Relaxed surfaces of Al3Hf7B20 (P-6m2)

Miller indices refer to the conventional cell with roughly a = 3.1 Å, c = 35.4 Å. A slab's termination, or an adsorbate's site, needn't be the most stable one. Unless it was free, the lattice is the bulk crystal's, which may come from another functional.

A (0001) slab with Al beyond the crystal's formula (4 Al, 20 B and 7 Hf atoms), relaxed in r2SCAN:
31
Lattice="3.1056 0 0 -1.5528 2.6895 0 0 0 49.6911" pbc="T T F"
Al 1.587 2.51 7.537
B 1.57 0.717 9.312
B 0.017 1.614 9.312
Al 1.558 2.511 10.936
B 1.546 0.718 12.558
B -0.006 1.615 12.559
Hf 1.544 2.512 14.378
B 1.544 0.719 16.105
B -0.009 1.616 16.105
Hf 1.543 2.513 17.846
B 1.543 0.72 19.598
B -0.009 1.617 19.598
Hf 1.543 2.514 21.352
B 1.545 0.722 23.1
B -0.008 1.619 23.1
Hf 1.545 2.516 24.846
B 1.547 0.724 26.592
B -0.006 1.62 26.592
Hf 1.549 2.518 28.34
B 1.55 0.726 30.093
B -0.002 1.622 30.093
Hf 1.552 2.519 31.846
B 1.553 0.727 33.586
B 0 1.623 33.587
Hf 1.554 2.52 35.314
B 1.557 0.727 37.133
B 0.004 1.624 37.132
Al 1.564 2.521 38.754
B 1.565 0.729 40.378
B 0.012 1.626 40.378
Al 1.557 2.523 42.153

A (0001) slab (6 Al, 40 B and 14 Hf atoms), relaxed in r2SCAN:
60
Lattice="3.1056 0 0 0 5.3791 0 0 0 49.6911" pbc="T T F"
Al 2.843 5.244 7.786
B 1.29 0.767 9.34
B 2.843 1.65 9.279
B 2.843 3.457 9.279
B 1.29 4.34 9.339
Al 1.29 2.553 10.793
Al 2.843 5.243 10.904
B 1.29 0.764 12.523
B 2.843 1.663 12.516
B 2.843 3.441 12.516
B 1.29 4.339 12.523
Hf 1.29 2.551 14.334
Hf 2.843 5.241 14.322
B 1.29 0.758 16.058
B 2.843 1.655 16.057
B 2.843 3.448 16.057
B 1.29 4.345 16.058
Hf 1.29 2.551 17.8
Hf 2.843 5.241 17.8
B 1.29 0.758 19.552
B 2.843 1.655 19.552
B 2.843 3.448 19.552
B 1.29 4.344 19.552
Hf 1.29 2.551 21.305
Hf 2.843 5.241 21.305
B 1.29 0.758 23.054
B 2.843 1.655 23.054
B 2.843 3.448 23.054
B 1.29 4.344 23.054
Hf 1.29 2.551 24.802
Hf 2.843 5.241 24.801
B 1.29 0.758 26.549
B 2.843 1.655 26.549
B 2.843 3.448 26.549
B 1.29 4.344 26.549
Hf 1.29 2.551 28.298
Hf 2.843 5.241 28.297
B 2.843 1.655 30.05
B 2.843 3.448 30.05
B 1.29 0.758 30.05
B 1.29 4.344 30.05
Hf 1.29 2.551 31.802
Hf 2.843 5.241 31.803
B 1.29 0.758 33.545
B 2.843 1.655 33.544
B 2.843 3.447 33.544
B 1.29 4.344 33.545
Hf 1.29 2.551 35.281
Hf 2.843 5.241 35.268
B 1.29 0.751 37.087
B 2.843 1.65 37.08
B 2.843 3.453 37.079
B 1.29 4.352 37.086
Al 1.29 2.553 38.698
Al 2.843 5.243 38.81
B 1.29 0.767 40.323
B 2.843 1.65 40.263
B 2.843 3.457 40.263
B 1.29 4.34 40.323
Al 1.29 2.554 41.817

A (0001) slab with Al3B4 beyond the crystal's formula (6 Al, 24 B and 7 Hf atoms), relaxed in r2SCAN:
37
Lattice="3.1056 0 0 -1.5528 2.6895 0 0 0 56.8034" pbc="T T F"
Al 0 0 7.419
B 1.553 0.897 9.479
B 0 0 9.561
Al 0 1.793 11.037
B 0 0 12.533
B 1.553 0.897 12.628
Al 0 0 14.583
B 1.553 0.897 16.125
B 0 1.793 16.051
Hf 0 0 17.927
B 1.553 0.897 19.666
B 0 1.793 19.654
Hf 0 0 21.403
B 1.553 0.897 23.156
B 0 1.793 23.152
Hf 0 0 24.906
B 1.553 0.897 26.655
B 0 1.793 26.654
Hf 0 0 28.402
B 1.553 0.897 30.148
B 0 1.793 30.15
Hf 0 0 31.898
B 1.553 0.897 33.647
B 0 1.793 33.651
Hf 0 0 35.4
B 1.553 0.897 37.137
B 0 1.793 37.149
Hf 0 0 38.877
B 1.553 0.897 40.679
B 0 1.793 40.752
Al 0 0 42.22
B 1.553 0.897 44.176
B 0 0 44.271
Al 0 1.793 45.767
B 0 0 47.243
B 1.553 0.897 47.324
Al 0 0 49.384
